Relaxed structures from a DFT study of N on O's site in amorphous InGaZnO4 of low density (4.75 g/cm³)

They can include metastable forms and reference structures, such as a clean host or a free molecule. Learned potentials proposed many of the starting structures, and made any amorphous part.

A periodic cell (Ga24In24NO95Zn24, charge -1), relaxed in HSE06:
168
Lattice="13.8357 0 0 0 13.8357 0 0 0 13.8357" pbc="T T T"
In 0.21 5.298 0.034
O 13.248 10.183 0.047
O 8.567 8.583 0.088
O 7.019 5.226 0.293
O 5.283 11.428 0.255
In 2.819 7.274 0.356
O 10.234 11.239 0.473
O 11.797 7.851 0.556
O 2.92 9.45 0.589
Zn 1.344 10.655 0.564
O 0.796 7.311 0.75
Zn 8.764 4.579 0.9
Ga 8.652 10.312 0.876
In 11.509 9.796 1.184
O 9.764 6.153 1.294
O 8.843 2.801 1.608
Zn 5.799 5.574 1.659
Zn 8.135 13.386 1.676
O 4.091 6.62 1.795
O 13.241 5.315 1.931
Zn 8.502 7.588 1.904
O 7.628 11.415 1.911
Zn 11.548 6.287 2.039
Ga 5.81 11.804 1.963
O 6.167 13.588 2.206
O 9.589 9.297 2.382
O 1.253 10.86 2.544
Zn 0.646 6.658 2.663
O 6.998 6.788 2.688
O 4.779 4.343 3.002
O 12.114 10.374 3.033
O 4.606 11.248 3.198
O 8.882 0.387 3.306
Ga 8.524 2.244 3.273
Ga 3.836 5.858 3.472
Ga 2.809 11.019 3.527
O 6.717 2.288 3.597
Ga 13.791 10.032 3.567
Ga 6.027 0.597 3.794
O 0.199 8.2 3.777
O 11.224 6.788 3.887
O 2.103 6.177 4.007
In 10.339 10.098 4.198
O 4.449 1.324 4.35
Ga 5.12 3.143 4.37
Ga 6.6 6.985 4.441
O 3.137 9.404 4.37
O 9.224 3.035 4.837
O 6.497 8.767 4.786
Zn 4.942 9.893 4.79
O 2.335 12.355 4.752
O 4.916 6.381 4.917
Zn 9.694 6.971 4.92
Zn 12.678 7.27 4.939
O 8.897 11.468 4.941
Ga 8.704 13.286 4.883
O 8.08 6.027 5.199
Zn 3.274 0.132 5.302
O 6.901 13.615 5.269
In 1.735 8.352 5.424
O 0.463 10.22 5.389
O 1.663 1.291 5.62
O 12.481 2.217 5.613
O 3.619 3.756 5.56
O 9.357 8.794 5.587
O 11.675 10.783 5.625
Ga 8.099 4.243 5.706
O 6.314 3.846 5.761
Zn 1.824 5.411 5.763
O 13.275 13.096 5.844
Zn 10.521 1.978 5.906
In 7.649 10.037 5.897
Ga 0.925 11.969 5.862
O 10.027 0.062 6.02
Ga 13.756 1.007 6.116
O 0.365 6.811 6.172
O 5.856 11.035 6.153
Ga 2.447 2.688 6.496
Zn 12.996 3.793 6.531
O 11.735 8.059 6.56
In 4.961 5.124 6.728
In 11.275 12.404 6.713
Ga 5.983 12.766 6.694
Zn 12.758 9.755 6.813
O 1.062 3.949 6.891
O 4.391 13.593 6.93
O 11.695 5.067 7.03
O 2.615 8.862 7.237
O 3.017 5.783 7.34
O 8.692 4.22 7.494
O 1.27 11.88 7.641
In 10.029 8.758 7.7
In 12.775 6.787 7.815
O 5.608 6.898 7.755
O 10.635 2.437 7.886
O 13.755 1.196 8.007
O 7.902 9.616 7.974
O 3.074 2.013 8.06
Ga 10.489 4.245 8.172
O 10.66 10.716 8.16
O 7.127 12.804 8.181
In 3.705 7.559 8.341
Zn 11.903 1.273 8.441
O 8.938 7.133 8.378
O 13.627 9.203 8.446
Zn 1.604 10.095 8.396
O 5.371 3.907 8.522
O 11.876 13.184 8.618
In 1.696 5.031 8.828
In 3.649 13.805 8.842
In 7.352 3.574 8.902
In 7.002 7.896 8.873
In 0.318 13.209 8.949
Zn 7.71 11.117 9.138
O 13.614 5.511 9.209
Ga 4.017 2.946 9.312
O 3.823 11.761 9.335
O 11.594 7.634 9.427
Ga 7.729 13.69 9.669
O 7.522 1.683 9.764
O 2.462 6.753 9.85
O 10.722 4.824 9.888
O 4.936 8.484 9.895
In 11.008 11.78 9.931
Ga 12.76 8.992 10.093
Ga 4.599 10.347 10.15
O 2.016 13.681 10.071
O 4.652 1.458 10.181
O 2.805 3.972 10.203
O 2.33 9.702 10.194
O 8.988 12.44 10.222
In 9.275 6.384 10.28
O 0.085 11.7 10.328
O 7.735 4.901 10.396
O 6.419 10.674 10.481
O 7.703 7.775 10.84
In 12.466 6.161 10.859
Ga 1.773 8.085 10.944
O 11.752 10.173 11.044
In 2.192 11.781 11.015
Ga 6.171 1.49 11.183
O 6.629 13.555 11.235
N 13.77 7.922 11.389
Ga 4.931 7.58 11.6
Zn 3.188 5.191 11.658
O 5.075 5.767 11.721
O 11.403 12.752 11.83
O 10.513 6.457 11.935
O 4.105 11.012 11.87
In 6.87 4.624 12.235
O 3.155 7.815 12.199
In 13.07 11.51 12.238
In 6.206 11.828 12.234
Zn 10.743 4.436 12.316
Zn 7.544 9.033 12.28
O 12.66 4.764 12.436
O 6.587 2.563 12.531
In 9.576 12.471 12.717
O 5.619 8.781 12.82
O 8.023 10.992 12.846
O 9.138 3.741 12.874
O 1.242 11.833 12.868
O 2.158 5.325 13.254
Zn 13.405 8.28 13.29
Ga 4.303 9.979 13.426
Zn 10.098 7.348 13.546
Zn 8.419 2.062 13.605
O 8.638 0.145 13.745
